Relaxed surfaces of Ni5Pt4 (I4/mmm)

Miller indices refer to the conventional cell with roughly a = 7.9 Å, c = 3.8 Å. A slab's termination, or an adsorbate's site, needn't be the most stable one. Unless it was free, the lattice is the bulk crystal's, which may come from another functional.

A (301) slab (25 Ni and 20 Pt atoms, net moment 30.9 μB), relaxed in r2SCAN:
45
Lattice="7.8514 0 0 3.9257 6.8652 0 0 0 22.9849" pbc="T T F"
Pt 7.851 3.051 7.13
Pt 1.415 0.684 7.203
Pt 6.436 0.684 7.203
Ni 3.926 0.811 7.237
Pt 3.926 5.209 7.224
Ni 6.524 5.267 7.224
Ni 9.179 5.267 7.224
Ni 2.666 2.964 7.256
Ni 5.185 2.964 7.256
Ni 2.646 1.517 9.32
Ni 5.206 1.517 9.32
Ni 3.926 3.776 9.31
Ni 5.202 6.063 9.34
Pt 7.851 6.137 9.265
Ni 10.501 6.063 9.34
Pt 6.449 3.789 9.368
Pt 9.254 3.789 9.368
Pt 7.851 1.443 9.453
Pt 3.926 2.356 11.375
Ni 2.668 4.619 11.43
Ni 5.184 4.619 11.43
Ni 0 0 11.492
Pt 2.498 0 11.492
Pt 5.354 0 11.492
Ni 6.594 2.247 11.554
Ni 9.109 2.247 11.554
Pt 7.851 4.509 11.609
Pt 3.926 5.422 13.532
Ni 1.276 0.802 13.645
Ni 6.575 0.802 13.645
Pt 2.523 3.076 13.617
Pt 5.328 3.076 13.617
Pt 3.926 0.728 13.72
Ni 7.851 3.089 13.675
Ni 6.571 5.349 13.665
Ni 9.131 5.349 13.665
Ni 6.592 3.902 15.729
Ni 9.111 3.902 15.729
Ni 7.851 6.054 15.748
Ni 2.598 1.598 15.761
Ni 5.253 1.598 15.761
Pt 7.851 1.657 15.76
Pt 5.341 6.181 15.782
Pt 10.362 6.181 15.782
Pt 3.926 3.814 15.855

A (110) slab (10 Ni and 8 Pt atoms, net moment 12 μB), relaxed in r2SCAN:
18
Lattice="3.7547 0 0 1.8774 5.5518 0 0 0 23.3628" pbc="T T F"
Pt 1.877 1.781 7.147
Pt 3.755 3.771 7.147
Ni 0 0 7.288
Ni 1.877 0 8.89
Ni 3.755 1.835 8.898
Ni 1.877 3.717 8.898
Ni 0 0 10.667
Pt 1.877 1.763 10.686
Pt 3.755 3.789 10.686
Ni 1.877 0 12.696
Pt 3.755 1.763 12.677
Pt 1.877 3.789 12.677
Ni 0 0 14.473
Ni 1.877 1.835 14.465
Ni 3.755 3.717 14.465
Ni 1.877 0 16.074
Pt 3.755 1.781 16.216
Pt 1.877 3.771 16.216

A (211) slab (40 Ni and 32 Pt atoms, net moment 49.3 μB), relaxed in r2SCAN:
72
Lattice="7.9084 0 0 2.674 11.4121 0 0 0 24.5546" pbc="T T F"
Ni 2.569 10.911 7.429
Ni 5.243 10.889 7.374
Ni 8.079 10.896 7.401
Pt 1.242 1.523 8.047
Pt 3.99 1.455 7.982
Ni 6.583 1.555 8.033
Pt 5.323 6.994 8.07
Pt 2.555 7.108 8.13
Ni 7.928 7.106 8.17
Pt 5.326 3.704 8.748
Pt 6.673 9.277 8.674
Ni 9.254 9.247 8.786
Pt 3.924 9.293 8.798
Ni 7.907 3.611 8.862
Pt 2.583 3.689 8.875
Ni 6.658 5.649 9.704
Ni 9.224 5.667 9.701
Ni 2.712 11.395 9.694
Ni 5.276 11.4 9.723
Ni 7.967 11.373 9.678
Ni 3.922 5.699 9.754
Pt 6.66 2.033 10.517
Ni 1.343 2.098 10.57
Pt 3.922 2.069 10.643
Pt 7.995 7.709 10.572
Ni 2.672 7.767 10.607
Pt 5.26 7.749 10.66
Pt 9.339 9.994 11.335
Ni 2.677 4.309 11.414
Pt 7.997 4.305 11.389
Ni 4.018 9.989 11.408
Pt 6.592 9.992 11.443
Pt 5.252 4.319 11.46
Ni 2.677 0.604 12.249
Ni 7.995 0.62 12.185
Ni 5.266 0.61 12.271
Ni 4.008 6.32 12.305
Ni 9.327 6.314 12.284
Ni 6.599 6.304 12.37
Pt 1.433 2.604 13.094
Ni 4.008 2.615 13.141
Pt 2.767 8.343 13.112
Ni 5.341 8.346 13.146
Pt 6.596 2.618 13.166
Pt 7.929 8.341 13.219
Pt 2.763 4.854 13.911
Pt 4.099 10.587 13.895
Ni 6.687 10.569 13.947
Ni 5.342 4.826 13.985
Pt 7.933 4.891 14.037
Pt 9.272 10.627 13.983
Ni 2.763 1.224 14.8
Ni 4.083 6.935 14.832
Ni 5.37 1.257 14.854
Ni 7.936 1.275 14.85
Ni 6.647 6.941 14.86
Ni 9.301 6.963 14.877
Pt 4.102 3.234 15.68
Ni 6.687 3.313 15.692
Pt 1.359 3.22 15.807
Pt 5.435 9.043 15.757
Ni 8.013 9.088 15.769
Pt 2.686 9.058 15.88
Pt 6.804 11.227 16.424
Ni 9.339 11.23 16.385
Pt 5.443 5.4 16.508
Ni 8.01 5.369 16.522
Pt 4.036 11.342 16.485
Pt 2.695 5.469 16.573
Ni 6.79 7.425 17.125
Ni 4.116 7.447 17.181
Ni 9.188 7.44 17.154

A (101) slab (20 Ni and 16 Pt atoms, net moment 23.7 μB), relaxed in r2SCAN:
36
Lattice="5.8606 0 0 0.6014 5.8297 0 0 0 26.6737" pbc="T T F"
Ni 2.295 0.331 7.3
Ni 0.565 2.249 7.3
Pt 4.776 4.309 7.266
Pt 4.132 1.858 8.127
Pt 2.272 3.92 8.127
Ni 0 0 8.276
Pt 1.698 1.531 9.384
Ni 5.884 3.594 9.427
Ni 4.179 5.484 9.427
Ni 5.258 1.204 10.48
Pt 3.578 3.228 10.538
Ni 1.737 5.107 10.48
Ni 5.281 4.764 11.599
Pt 3.003 0.785 11.657
Pt 1.089 2.906 11.657
Pt 0.485 0.438 12.721
Ni 4.662 2.507 12.775
Ni 2.973 4.38 12.775
Ni 4.052 0.067 13.898
Ni 0.483 4.024 13.898
Pt 2.368 2.136 13.953
Pt 5.712 1.79 15.016
Pt 2.366 5.498 15.016
Ni 4.035 3.64 15.075
Pt 5.738 5.176 16.136
Ni 3.456 1.371 16.193
Ni 1.718 3.297 16.193
Ni 5.137 2.92 17.247
Ni 3.431 4.81 17.247
Pt 1.156 1.043 17.29
Ni 2.853 2.574 18.398
Pt 4.582 0.717 18.547
Pt 1.183 4.484 18.547
Ni 2.289 0.325 19.374
Ni 0.558 2.243 19.374
Pt 4.539 4.095 19.408
